Relaxed structures from a DFT study of a free-standing (100) film of 8 cation layers cut from anatase (I41/amd) TiO2; 2×1 cell, with 7 H2O taken up on each face per 72 Å² cell

They can include metastable forms, forms that only their symmetry keeps from distorting, and reference structures, such as a clean host or a free molecule. Many lattices were held, and may come from another functional. Learned potentials proposed many of the starting structures, and made any amorphous part.

A film (28 H, 78 O and 32 Ti atoms), relaxed in r2SCAN+rVV10:
138
Lattice="7.5494 0 0 0 9.5298 0 0 0 32.9" pbc="T T F"
H 0.398 7.635 6.994
H 6.464 5.604 7.126
O 5.708 5.021 7.327
O 0.539 6.719 7.284
H 2.153 3.05 7.425
H 5.931 3.159 7.366
H 3.89 5.631 7.401
H 2.351 6.173 7.376
H 4.505 0.477 7.453
H 0.782 0.637 7.502
H 6.509 1.662 7.59
H 3.045 0.964 7.662
O 0.013 0.109 7.772
O 3.643 0.167 7.764
O 5.764 2.282 7.775
O 1.962 2.236 7.9
O 3.077 5.799 7.917
H 5.728 4.923 8.31
H 0.392 6.826 8.253
H 2.392 4.788 9.11
H 3.506 6.958 9.083
O 5.639 0.3 9.717
Ti 7.503 9.402 9.677
O 1.872 0.329 9.806
Ti 1.809 2.279 9.847
O 5.614 4.217 9.849
O 1.913 4.26 9.788
O 3.751 7.58 9.809
O 7.542 7.56 9.783
O 7.522 1.962 9.917
Ti 3.781 9.526 9.945
O 3.778 1.933 9.971
Ti 5.647 2.383 9.98
Ti 7.538 7.162 11.607
O 1.848 2.771 11.74
Ti 1.866 4.725 11.747
Ti 5.673 4.73 11.665
O 3.76 5.146 11.703
O 7.544 5.129 11.675
O 1.876 6.719 11.687
O 5.655 6.709 11.694
O 3.811 9.102 11.739
O 7.512 9.122 11.697
O 5.678 2.711 11.789
Ti 3.762 7.092 11.781
Ti 7.537 9.489 13.543
O 1.881 0.376 13.577
O 5.653 0.369 13.642
O 3.766 1.952 13.641
Ti 1.871 2.345 13.627
O 5.643 4.336 13.615
O 1.891 4.36 13.606
O 0 7.529 13.591
O 3.754 7.517 13.618
O 7.541 1.956 13.651
Ti 5.66 2.357 13.684
Ti 3.771 9.513 13.671
Ti 7.547 7.152 15.448
O 1.884 2.777 15.504
O 5.647 2.778 15.528
Ti 1.876 4.75 15.49
Ti 5.655 4.773 15.478
O 3.764 5.161 15.514
O 7.543 5.159 15.481
O 1.877 6.742 15.519
O 5.654 6.744 15.495
O 0.011 9.12 15.49
O 3.747 9.118 15.514
Ti 3.761 7.137 15.558
Ti 7.535 0.006 17.341
O 1.879 0.399 17.405
O 5.652 0.401 17.38
O 3.768 1.984 17.419
O 7.538 1.982 17.387
Ti 1.881 2.37 17.423
Ti 5.65 2.393 17.41
O 1.872 4.365 17.372
O 5.659 4.367 17.396
O 3.786 7.553 17.409
O 7.522 7.556 17.385
Ti 3.771 9.521 17.451
Ti 1.885 4.788 19.215
O 3.767 5.189 19.249
Ti 7.546 7.162 19.229
O 1.868 2.809 19.285
O 5.665 2.785 19.293
Ti 5.645 4.8 19.272
O 7.541 5.193 19.258
O 1.878 6.776 19.258
O 5.656 6.769 19.324
O 3.774 9.145 19.308
O 7.528 9.157 19.281
Ti 3.762 7.186 19.357
Ti 7.536 0.055 21.118
O 1.903 4.435 21.111
O 1.88 0.437 21.205
O 5.651 0.427 21.212
O 3.769 2.017 21.225
O 7.535 2 21.198
Ti 1.899 2.416 21.235
Ti 5.64 2.421 21.153
O 5.622 4.374 21.16
O 0.036 7.574 21.161
O 3.737 7.553 21.203
Ti 3.763 9.513 21.292
Ti 1.872 4.764 22.919
O 0.004 5.214 22.929
O 3.748 5.185 22.982
Ti 0.007 7.15 22.955
O 1.839 2.93 23.051
O 5.687 2.887 23.112
Ti 5.583 4.868 23.052
O 5.647 6.818 23.094
O 3.767 9.116 23.116
O 7.525 9.097 23.09
O 1.864 6.846 23.182
Ti 3.729 7.275 23.222
H 7.282 0.189 23.816
H 6.167 2.36 23.789
H 4.166 0.322 24.647
H 1.955 2.227 24.591
O 6.854 1.349 24.984
O 5.737 4.911 24.999
O 1.989 4.868 25.124
O 3.786 7.037 25.128
O 7.417 6.979 25.136
H 6.819 6.182 25.237
H 2.734 5.489 25.309
H 4.556 6.51 25.399
H 0.729 6.668 25.447
H 6.129 0.976 25.526
H 0.118 1.518 25.5
H 2.158 3.991 25.535
H 5.927 4.097 25.475
O 4.313 0.43 25.616
O 1.935 2.129 25.574
H 2.691 1.546 25.775
H 4.171 9.043 25.906

A film (28 H, 78 O and 32 Ti atoms), relaxed in r2SCAN+rVV10:
138
Lattice="7.5494 0 0 0 9.5298 0 0 0 32.9" pbc="T T F"
H 7.422 7.636 7
H 1.511 5.758 7.163
H 5.264 2.391 7.308
H 4.083 5.72 7.321
O 7.407 6.726 7.332
H 1.722 3.474 7.384
O 2.271 5.178 7.367
H 5.654 6.21 7.375
H 0.77 0.467 7.485
H 4.111 8.431 7.474
H 6.815 0.872 7.626
O 7.456 0.103 7.737
O 1.364 2.625 7.738
H 0.389 2.733 7.715
O 3.853 9.284 7.839
O 6.048 2.341 7.865
O 4.823 6.044 7.869
H 2.206 5.056 8.347
H 7.469 6.894 8.309
H 5.34 4.902 9.07
H 4.196 6.989 9.125
O 3.761 2.003 9.604
Ti 3.731 0.009 9.658
O 1.862 0.378 9.729
Ti 5.707 2.331 9.805
O 1.942 4.294 9.842
O 5.616 4.314 9.805
O 3.804 7.559 9.82
O 7.525 7.626 9.842
O 5.665 0.383 9.901
O 0.006 2.012 9.95
Ti 1.892 2.438 9.921
Ti 7.548 9.469 9.97
Ti 1.901 4.76 11.646
O 1.951 2.719 11.73
O 5.61 2.794 11.708
O 3.778 5.178 11.723
O 7.548 5.158 11.676
O 1.888 6.737 11.713
O 5.661 6.746 11.713
Ti 0.007 7.131 11.658
O 3.696 9.122 11.693
Ti 5.647 4.771 11.752
Ti 3.773 7.179 11.767
O 0.066 9.156 11.767
O 5.658 0.399 13.579
O 3.774 1.976 13.623
O 7.543 1.989 13.6
Ti 5.653 2.377 13.582
O 1.875 4.342 13.592
O 5.669 4.371 13.602
O 3.797 7.552 13.614
O 7.53 7.558 13.616
Ti 3.762 9.528 13.564
Ti 7.545 0.003 13.666
O 1.881 0.397 13.666
Ti 1.884 2.377 13.667
Ti 1.896 4.779 15.443
O 1.886 2.785 15.505
O 5.657 2.79 15.489
Ti 5.648 4.776 15.507
O 3.772 5.171 15.479
O 7.546 5.179 15.479
O 1.888 6.76 15.495
O 5.656 6.754 15.522
Ti 7.544 7.139 15.468
Ti 3.774 7.188 15.544
O 3.779 9.136 15.504
O 7.53 9.143 15.518
Ti 7.542 0.025 17.396
O 1.882 0.41 17.407
O 5.657 0.414 17.398
O 3.771 1.995 17.39
O 7.543 1.994 17.38
Ti 1.888 2.389 17.425
Ti 5.651 2.395 17.36
O 1.881 4.378 17.356
O 5.659 4.373 17.381
O 3.776 7.563 17.401
O 7.544 7.567 17.393
Ti 3.772 9.528 17.411
Ti 1.898 4.797 19.192
O 3.774 5.189 19.235
O 7.543 5.193 19.247
Ti 7.549 7.15 19.234
O 1.876 2.812 19.274
O 5.665 2.79 19.273
Ti 5.643 4.796 19.279
O 1.884 6.776 19.264
O 5.659 6.772 19.314
Ti 3.769 7.202 19.349
O 3.776 9.144 19.304
O 7.532 9.16 19.292
Ti 7.541 0.054 21.139
Ti 5.641 2.416 21.124
O 1.907 4.432 21.099
O 1.882 0.432 21.212
O 5.655 0.425 21.216
O 3.771 2.012 21.204
O 7.539 1.997 21.18
Ti 1.903 2.415 21.227
O 5.625 4.374 21.15
O 3.747 7.546 21.199
O 0.035 7.57 21.163
Ti 3.765 9.507 21.278
Ti 1.877 4.76 22.903
O 0.004 5.205 22.921
O 1.842 2.923 23.038
O 3.752 5.174 22.978
Ti 0.008 7.136 22.955
O 5.689 2.879 23.093
Ti 5.584 4.854 23.054
O 5.649 6.808 23.1
O 3.769 9.108 23.11
O 7.527 9.089 23.097
O 1.867 6.837 23.174
Ti 3.733 7.272 23.217
H 7.261 0.174 23.823
H 6.146 2.339 23.775
H 4.138 0.312 24.643
H 1.923 2.213 24.581
O 6.815 1.325 24.981
O 5.741 4.887 24.997
O 1.987 4.856 25.115
O 3.785 7.031 25.124
O 7.425 6.958 25.138
H 6.824 6.164 25.238
H 2.737 5.468 25.303
H 4.557 6.512 25.4
H 0.737 6.64 25.443
H 6.086 0.956 25.521
H 0.077 1.496 25.499
H 2.145 3.977 25.525
H 5.94 4.071 25.465
O 4.278 0.418 25.614
O 1.896 2.113 25.563
H 2.65 1.528 25.768
H 4.139 9.03 25.9

A film (28 H, 78 O and 32 Ti atoms), relaxed in r2SCAN+rVV10:
138
Lattice="7.5494 0 0 0 9.5298 0 0 0 34.4" pbc="T T F"
H 7.16 1.663 7.003
H 5.411 7.879 7.712
O 7.307 1.962 7.905
O 5.531 8.82 7.867
H 7.526 1.126 8.423
H 6.344 8.893 8.438
H 5.928 2.434 8.661
H 4.226 9.34 8.716
H 1.544 2.565 8.755
H 0.934 8.814 9.023
H 3.008 0.859 9.097
H 4.341 2.609 9.081
O 5.269 2.74 9.345
O 0.158 9.327 9.287
O 3.446 9.523 9.309
O 2.287 2.385 9.352
O 1.858 6.423 9.754
H 1.09 6.807 10.234
H 2.616 6.879 10.175
H 5.366 4.891 10.632
H 1.89 5.049 10.592
O 7.536 2.033 11.112
O 5.658 0.39 11.187
Ti 1.901 2.367 11.248
O 1.873 4.331 11.3
O 3.791 7.626 11.33
O 7.532 7.597 11.325
Ti 7.535 9.447 11.26
O 1.869 0.383 11.407
O 3.784 1.995 11.443
Ti 5.668 2.354 11.409
O 5.682 4.35 11.359
Ti 3.75 9.465 11.419
Ti 0.006 7.189 13.133
O 1.82 2.806 13.194
O 5.755 2.776 13.21
Ti 1.868 4.762 13.231
O 0.002 5.192 13.246
O 3.772 5.178 13.206
O 1.887 6.764 13.152
O 5.66 6.752 13.228
Ti 3.767 7.17 13.152
O 3.833 9.169 13.248
O 7.487 9.183 13.208
Ti 5.657 4.82 13.307
O 1.89 0.401 15.084
O 0.002 1.984 15.128
O 3.779 1.991 15.065
Ti 1.891 2.377 15.068
Ti 5.664 2.358 15.137
O 1.911 4.37 15.096
O 5.635 4.357 15.118
O 0.026 7.568 15.094
O 3.752 7.564 15.111
Ti 0.003 9.528 15.081
O 5.661 0.402 15.162
Ti 3.77 9.515 15.169
Ti 0.01 7.147 16.944
O 1.905 2.772 16.979
O 5.65 2.775 16.997
Ti 1.89 4.742 16.979
Ti 5.661 4.776 17.032
O 0.001 5.157 16.968
O 3.774 5.166 17.007
O 1.886 6.74 17.007
O 5.665 6.744 16.981
Ti 3.766 7.15 16.995
O 0.016 9.126 16.998
O 3.756 9.135 17.018
O 1.888 0.381 18.913
O 5.661 0.384 18.89
O 3.777 1.97 18.894
O 7.548 1.964 18.858
Ti 1.894 2.353 18.885
Ti 5.655 2.357 18.878
O 1.876 4.348 18.857
O 5.671 4.348 18.886
O 3.795 7.543 18.894
O 7.533 7.537 18.877
Ti -0.001 9.521 18.857
Ti 3.776 9.491 18.949
Ti 1.897 4.75 20.703
O -0.001 5.158 20.75
O 3.777 5.156 20.732
O 1.887 6.743 20.746
Ti 0.006 7.123 20.72
O 1.878 2.781 20.765
O 5.675 2.754 20.773
Ti 5.653 4.765 20.787
O 5.665 6.734 20.812
Ti 3.771 7.155 20.826
O 3.783 9.116 20.806
O 7.536 9.124 20.779
Ti 7.548 0.021 22.617
Ti 5.646 2.375 22.63
O 5.628 4.337 22.649
O 1.914 4.403 22.598
O 1.888 0.402 22.7
O 5.659 0.392 22.707
O 3.776 1.983 22.704
O 7.544 1.964 22.677
Ti 1.909 2.384 22.714
O 0.043 7.537 22.65
O 3.748 7.518 22.689
Ti 3.769 9.472 22.782
Ti 1.88 4.725 24.407
O 0.01 5.173 24.416
Ti 0.014 7.108 24.443
O 1.846 2.893 24.534
O 3.758 5.141 24.473
O 5.696 2.843 24.592
Ti 5.59 4.824 24.551
O 5.654 6.776 24.587
O 3.775 9.078 24.608
O 7.533 9.058 24.583
O 1.872 6.807 24.666
Ti 3.738 7.237 24.702
H 7.285 0.148 25.31
H 6.169 2.313 25.271
H 4.162 0.289 26.135
H 1.951 2.201 26.081
O 6.852 1.309 26.476
O 5.748 4.86 26.492
O 1.998 4.841 26.611
O 7.428 6.939 26.626
O 3.787 6.998 26.613
H 6.831 6.143 26.729
H 2.742 5.466 26.79
H 4.563 6.486 26.891
H 0.741 6.626 26.934
H 6.126 0.941 27.019
H 0.115 1.484 26.992
H 2.167 3.968 27.027
H 5.946 4.046 26.965
O 4.305 0.399 27.105
O 1.931 2.104 27.064
H 2.686 1.519 27.265
H 4.16 9.014 27.397

A film (28 H, 78 O and 32 Ti atoms), relaxed in r2SCAN+rVV10:
138
Lattice="7.5494 0 0 0 9.5298 0 0 0 32.6" pbc="T T F"
H 4.435 6.266 6.983
H 5.928 4.201 7.137
H 3.774 7.71 7.065
H 1.654 3.122 7.234
O 5.933 5.183 7.181
H 6.868 5.462 7.156
O 3.608 6.749 7.174
H 3.073 0.485 7.316
H 4.834 2.213 7.396
H 1.841 6.306 7.414
H 6.74 0.864 7.45
H 0.712 1.026 7.497
O 0.003 0.342 7.62
O 1.854 2.327 7.738
O 5.695 2.488 7.741
O 3.741 9.429 7.702
O 1.007 5.977 7.804
H 0.682 6.685 8.414
H 3.717 7.051 8.844
H 1.563 4.941 8.946
H 5.722 4.896 8.884
Ti 3.793 0.024 9.59
O 1.877 0.394 9.659
O 5.684 0.376 9.667
O 3.79 1.977 9.724
Ti 1.901 2.363 9.667
Ti 5.714 2.38 9.673
O 1.897 4.331 9.661
O 5.654 4.356 9.706
O 3.798 7.585 9.672
O 0.015 7.651 9.663
O 7.546 2.051 9.808
Ti 0.001 9.478 9.765
O 1.888 6.766 11.538
Ti 0.004 7.184 11.501
O 1.934 2.822 11.582
O 5.624 2.832 11.594
Ti 1.882 4.78 11.618
Ti 5.658 4.8 11.64
O 0.007 5.195 11.563
O 3.773 5.195 11.607
O 5.669 6.772 11.566
Ti 3.772 7.174 11.615
O 3.769 9.128 11.569
O 0.003 9.18 11.601
Ti 3.777 0.012 13.43
Ti 1.893 2.395 13.447
Ti 5.665 2.395 13.442
Ti 0.003 0.014 13.518
O 1.89 0.417 13.473
O 5.665 0.416 13.468
O 0.004 2.002 13.458
O 3.777 1.99 13.473
O 1.873 4.39 13.476
O 5.682 4.395 13.486
O 3.771 7.549 13.467
O 0.013 7.57 13.454
O 5.665 6.751 15.348
Ti 0.004 7.15 15.31
O 1.893 2.787 15.35
O 5.664 2.787 15.35
Ti 1.891 4.768 15.386
Ti 5.666 4.77 15.394
O 0.004 5.17 15.376
O 3.777 5.165 15.371
O 1.892 6.749 15.354
Ti 3.778 7.152 15.378
O 0 9.131 15.367
O 3.78 9.124 15.353
O 1.892 0.381 17.247
O 0.004 1.961 17.228
O 3.777 1.965 17.233
Ti 1.891 2.361 17.218
Ti 5.666 2.359 17.21
O 0.001 7.53 17.235
O 3.78 7.535 17.25
Ti 3.778 9.507 17.224
O 5.665 0.38 17.253
O 1.893 4.344 17.253
O 5.664 4.344 17.253
Ti 0.004 9.51 17.291
O 1.873 2.744 19.128
O 5.682 2.74 19.118
O 0.004 5.133 19.144
O 3.777 5.144 19.129
O 1.89 6.718 19.132
O 5.665 6.719 19.136
Ti 0.004 7.121 19.086
O 0.012 9.095 19.147
O 3.771 9.114 19.135
Ti 1.892 4.739 19.155
Ti 5.665 4.74 19.159
Ti 3.778 7.121 19.174
O 5.668 0.367 21.033
O 0.006 1.945 21.044
O 3.773 1.943 20.999
Ti 5.658 2.34 20.964
Ti 1.882 2.359 20.987
O 1.933 4.316 21.021
O 5.624 4.306 21.008
O 0.002 7.488 21.002
O 3.769 7.54 21.034
Ti 3.771 9.495 20.985
O 1.887 0.372 21.061
Ti 0.003 9.486 21.1
O 7.545 5.089 22.794
Ti 0.001 7.193 22.838
O 1.897 2.809 22.944
O 5.654 2.784 22.898
Ti 1.901 4.777 22.935
Ti 5.713 4.76 22.929
O 3.789 5.163 22.878
O 1.876 6.746 22.944
O 5.683 6.764 22.936
O 0.015 9.02 22.939
O 3.797 9.085 22.928
Ti 3.792 7.116 23.013
H 1.558 2.202 23.659
H 5.719 2.247 23.722
H 3.713 0.091 23.755
H 0.674 0.461 24.189
O 0.998 1.168 24.799
O 5.693 4.655 24.862
O 1.854 4.815 24.865
O 3.74 7.243 24.9
O 0.004 6.799 24.982
H 0.713 6.115 25.105
H 1.833 0.839 25.189
H 4.834 4.936 25.205
H 6.74 6.277 25.152
H 3.07 6.66 25.287
O 3.601 0.397 25.424
O 5.925 1.964 25.424
H 1.653 4.021 25.369
H 6.86 1.685 25.451
H 5.92 2.947 25.466
H 3.769 8.966 25.537
H 4.426 0.883 25.617

A film (28 H, 78 O and 32 Ti atoms), relaxed in r2SCAN+rVV10:
138
Lattice="7.5494 0 0 0 9.5298 0 0 0 34.3" pbc="T T F"
H 5.431 0.318 7.008
O 5.613 0.369 7.949
H 4.779 0.063 8.441
O 3.661 4.013 8.441
H 7.122 0.103 8.71
H 5.685 1.907 8.75
H 3.393 4.897 8.716
H 2.93 3.428 8.753
H 5.015 3.327 8.99
H 2.752 9.033 9.091
H 0.85 0.954 9.164
H 0.86 3.036 9.217
O 0.37 0.092 9.289
O 5.755 2.719 9.302
O 1.635 2.496 9.426
O 3.607 9.352 9.405
O 1.985 6.394 9.792
H 1.168 6.827 10.112
H 2.694 6.847 10.305
H 1.928 5.066 10.689
H 4.767 7.194 10.935
O 5.671 0.368 11.141
Ti 3.821 0.081 11.282
O 3.784 2.022 11.317
O 3.932 7.505 11.313
O 7.531 7.652 11.329
O 1.886 0.408 11.414
Ti 1.87 2.375 11.366
Ti 5.7 2.53 11.414
O 1.928 4.342 11.386
O 5.659 4.342 11.406
Ti 7.538 9.493 11.425
O 7.522 2.034 11.45
O 1.912 6.783 13.13
Ti 0.002 7.183 13.148
Ti 5.669 4.771 13.212
O 5.675 6.767 13.223
O 3.789 9.134 13.214
O 1.885 2.822 13.264
O 5.625 2.752 13.28
Ti 1.893 4.795 13.308
O 0.016 5.202 13.266
O 3.786 5.19 13.326
Ti 3.796 7.162 13.317
O 7.482 9.19 13.256
Ti 3.774 0.027 15.102
O 1.88 0.416 15.109
Ti 1.876 2.395 15.137
O 0.044 7.574 15.115
O 3.77 7.563 15.139
Ti 7.542 0.01 15.18
O 5.654 0.404 15.163
O 3.766 1.991 15.154
O 7.544 1.999 15.163
Ti 5.659 2.404 15.17
O 1.886 4.387 15.164
O 5.689 4.356 15.161
O 1.888 2.788 17.036
O 5.648 2.781 17.046
Ti 5.67 4.777 17.029
O 0.008 5.178 17.048
O 1.897 6.756 17.032
O 5.669 6.76 16.996
Ti 0.011 7.158 16.975
O 0.003 9.135 17.033
O 3.755 9.138 17.021
Ti 1.896 4.776 17.067
O 3.782 5.176 17.051
Ti 3.782 7.161 17.065
O 1.884 0.392 18.921
O 5.659 0.389 18.918
O 3.772 1.977 18.927
O 7.547 1.971 18.915
Ti 1.883 2.371 18.906
Ti 5.662 2.379 18.912
O 1.894 4.354 18.933
O 5.67 4.354 18.928
O 3.793 7.55 18.921
O 7.546 7.539 18.904
Ti 3.773 9.527 18.895
Ti 7.545 9.519 18.957
O 1.866 2.761 20.812
O 5.677 2.754 20.804
Ti 1.892 4.756 20.834
Ti 5.665 4.757 20.823
O 0.006 5.149 20.823
O 3.777 5.162 20.807
O 1.892 6.736 20.8
O 5.665 6.735 20.811
Ti 0.005 7.137 20.757
O 0.005 9.108 20.817
O 3.766 9.13 20.806
Ti 3.778 7.139 20.854
O 1.883 0.39 22.728
O 5.665 0.384 22.706
O 0.002 1.962 22.729
O 3.77 1.961 22.685
Ti 1.877 2.377 22.67
Ti 5.656 2.362 22.655
O 1.936 4.335 22.701
O 5.624 4.324 22.686
O 0.006 7.504 22.675
O 3.769 7.559 22.709
Ti 3.768 9.516 22.657
Ti 0 9.501 22.77
O 7.546 5.112 24.471
Ti 0.003 7.215 24.513
O 1.892 2.829 24.626
O 5.65 2.808 24.583
Ti 1.9 4.798 24.616
Ti 5.712 4.786 24.601
O 3.788 5.187 24.558
O 1.877 6.769 24.622
O 5.683 6.788 24.609
O 0.014 9.041 24.61
O 3.79 9.107 24.602
Ti 3.792 7.14 24.692
H 1.548 2.224 25.34
H 3.706 0.116 25.427
H 5.713 2.276 25.411
H 0.663 0.483 25.865
O 0.986 1.189 26.478
O 5.696 4.685 26.539
O 1.856 4.839 26.545
O 3.741 7.268 26.578
O 0 6.821 26.658
H 0.715 6.143 26.783
H 6.741 6.29 26.823
H 1.822 0.861 26.866
H 4.838 4.969 26.881
H 3.073 6.683 26.965
O 3.594 0.425 27.098
H 6.851 1.716 27.132
O 5.918 1.998 27.105
H 5.916 2.981 27.145
H 1.657 4.047 27.053
H 3.765 8.996 27.212
H 4.418 0.914 27.292

A film (28 H, 78 O and 32 Ti atoms), relaxed in r2SCAN+rVV10:
138
Lattice="7.5494 0 0 0 9.5298 0 0 0 35.9" pbc="T T F"
H 0.236 2.067 6.985
O 0.055 2.021 7.926
H 0.89 2.329 8.416
O 2.004 7.906 8.427
H 7.532 0.486 8.732
H 6.096 2.286 8.682
H 2.279 7.023 8.7
H 2.735 8.494 8.736
H 0.645 8.595 8.979
H 4.818 1.436 9.139
H 2.918 2.888 9.061
H 4.808 8.887 9.199
O 5.298 2.299 9.26
O 7.458 9.206 9.287
O 2.062 2.574 9.377
O 4.034 9.43 9.406
O 3.682 5.538 9.771
H 4.498 5.103 10.093
H 2.97 5.083 10.28
H 3.738 6.865 10.67
H 0.892 4.731 10.903
O 7.544 2.029 11.113
Ti 3.798 0.025 11.345
O 1.884 0.379 11.297
Ti 1.85 2.317 11.255
O 5.684 4.279 11.298
O 1.728 4.425 11.282
O 5.692 0.368 11.434
O 3.78 1.994 11.385
Ti 5.68 2.438 11.392
O 0.002 7.592 11.386
O 3.737 7.589 11.366
Ti 7.515 9.406 11.403
Ti 5.66 4.746 13.119
O 3.75 5.148 13.097
O 5.735 2.74 13.223
O 1.876 2.797 13.182
O 7.536 5.165 13.193
O 5.647 6.727 13.246
Ti 7.543 7.166 13.186
O 3.779 9.108 13.244
Ti 1.862 4.772 13.282
O 1.876 6.741 13.303
Ti 3.772 7.132 13.287
O 0.045 9.179 13.264
Ti 3.79 0.002 15.111
O 1.901 0.407 15.145
O 5.67 0.401 15.142
O 0.012 1.994 15.129
O 3.785 1.982 15.069
Ti 1.894 2.371 15.068
Ti 5.672 2.392 15.143
O 1.891 4.366 15.105
O 5.615 4.354 15.082
O 3.775 7.543 15.142
O 7.519 7.575 15.138
Ti 0.004 0.003 15.172
Ti 5.651 4.769 16.949
O 1.913 2.788 16.984
O 5.665 2.785 16.996
Ti 1.873 4.768 17.021
O 3.762 5.171 16.995
O 7.54 5.166 16.96
O 5.653 6.748 17.028
O 1.875 6.751 17.017
Ti 3.765 7.143 17.047
Ti 7.539 7.159 16.987
O 0.009 9.141 17.037
O 3.792 9.134 17.018
Ti 0.008 0.005 18.949
Ti 3.786 0.004 18.876
O 1.899 0.407 18.903
O 5.67 0.401 18.937
O 0.008 1.983 18.871
O 3.785 1.987 18.882
Ti 1.897 2.379 18.852
Ti 5.673 2.394 18.913
O 1.868 4.37 18.88
O 5.651 4.376 18.861
O 3.747 7.554 18.915
O 7.545 7.551 18.903
Ti 5.655 4.77 20.726
O 1.886 2.78 20.757
O 5.692 2.812 20.761
Ti 1.869 4.769 20.787
O 3.759 5.174 20.753
O 7.54 5.168 20.756
O 1.876 6.749 20.83
O 5.649 6.761 20.77
Ti 3.768 7.138 20.831
Ti 7.54 7.16 20.757
O 0.046 9.121 20.816
O 3.77 9.133 20.794
Ti 3.798 0.009 22.616
O 3.785 1.979 22.596
Ti 1.89 2.37 22.612
O 5.616 4.416 22.634
O 5.674 0.402 22.705
O 0.014 1.965 22.653
Ti 5.669 2.403 22.713
O 1.882 4.346 22.654
O 7.475 7.507 22.677
O 3.785 7.564 22.717
O 1.911 0.386 22.801
Ti 0 9.514 22.779
O 1.924 2.828 24.533
O 5.658 2.83 24.513
Ti 5.694 4.644 24.495
O 7.518 5.136 24.464
O 1.881 6.762 24.514
Ti 7.531 7.207 24.508
Ti 1.862 4.793 24.554
O 3.777 5.146 24.602
Ti 3.812 7.084 24.645
O 7.527 9.047 24.601
O 3.934 9.192 24.617
O 5.666 6.797 24.786
H 4.77 9.499 24.995
H 1.925 2.103 25.229
H 2.693 0.322 25.618
H 1.166 0.342 25.806
O 1.981 0.777 26.127
O 1.627 4.669 26.493
O 3.6 7.342 26.523
O 5.753 4.445 26.611
O 0.363 7.067 26.64
H 0.853 4.126 26.7
H 0.843 6.204 26.761
H 2.745 7.656 26.839
H 5.016 3.833 26.919
H 3.383 2.262 27.197
H 2.927 3.732 27.162
H 5.679 5.254 27.166
H 7.115 7.054 27.218
O 3.658 3.145 27.47
H 4.773 7.097 27.484
O 5.608 6.788 27.974
H 5.426 6.834 28.915
